Relaxed point defects in Ge2SbTe4 (C2/m)

Each is one defect in a periodic cell, named by the atoms that it adds and removes. Nearby atoms may have rearranged, and its site needn't be the most stable one. Unless it was free, the lattice is the bulk crystal's, which may come from another functional.

One interstitial F atom (FGe20Sb10Te40), relaxed in r2SCAN+rVV10 with the lattice free:
71
Lattice="-6.3485 0 12.8777 11.2671 10.2616 -6.3929 -11.2671 10.2616 6.3929" pbc="T T T"
Te 7.46 10.26 -2.942
Ge 4.81 6.123 -1.915
Ge 4.81 14.397 -1.915
Ge 4.889 10.26 -1.74
Te 2.208 6.157 -0.333
Te 2.208 14.363 -0.333
Te 2.166 10.26 -0.24
Sb -0.068 8.197 0.114
Sb -0.068 12.323 0.114
Sb 7.958 10.26 0.233
Te 5.866 8.204 0.322
Te 5.866 12.316 0.322
Ge 3.199 8.345 1.868
Ge 3.199 12.175 1.868
Te 0.567 4.123 2.924
Te 0.567 16.397 2.924
Te 0.629 8.276 3.06
Te 0.629 12.244 3.06
Te -3.812 4.111 3.354
Te -3.769 8.16 3.39
Te -3.769 12.36 3.39
Te -3.812 16.409 3.354
Te 4.34 10.26 3.503
Ge 1.583 6.107 4.499
Ge 1.583 14.413 4.499
Ge -6.332 8.084 4.557
Ge -6.332 12.436 4.557
Ge 1.89 10.26 4.872
Te -9.132 8.079 5.902
Te -9.132 12.441 5.902
Te -0.885 6.092 6.145
Te -0.885 14.428 6.145
Sb -3.2 4.146 6.229
Te -0.869 10.26 6.193
Sb -3.2 16.374 6.229
Sb -3.181 8.253 6.38
Sb -3.181 12.267 6.38
Te -5.38 6.201 6.668
Sb -11.138 10.26 6.694
Te -5.196 10.26 6.737
Te -5.38 14.318 6.668
Te 2.774 8.263 6.779
Te 2.774 12.257 6.779
F -7.943 10.26 7.587
Ge -8.267 6.23 7.923
Ge -8.267 14.29 7.923
Ge 0.063 8.293 8.269
Ge 0.063 12.227 8.269
Te -2.555 4.103 9.385
Te -2.519 8.225 9.418
Ge -8.064 10.26 9.358
Te -2.519 12.295 9.418
Te -2.555 16.417 9.385
Te -10.686 10.26 9.604
Te -7.021 4.141 9.694
Te -7.021 16.379 9.694
Te -6.95 7.991 9.944
Te -6.95 12.529 9.944
Ge -9.693 7.886 11.234
Ge -9.693 12.634 11.234
Sb -6.361 4.059 12.479
Sb -6.361 16.461 12.479
Te -12.216 8.188 12.609
Te -12.216 12.332 12.609
Te -8.562 10.26 13.118
Te -8.649 6.118 13.163
Te -8.649 14.401 13.163
Ge -11.306 6.176 14.48
Ge -11.306 14.344 14.48
Ge -11.161 10.26 14.734
Te -13.78 10.26 15.873
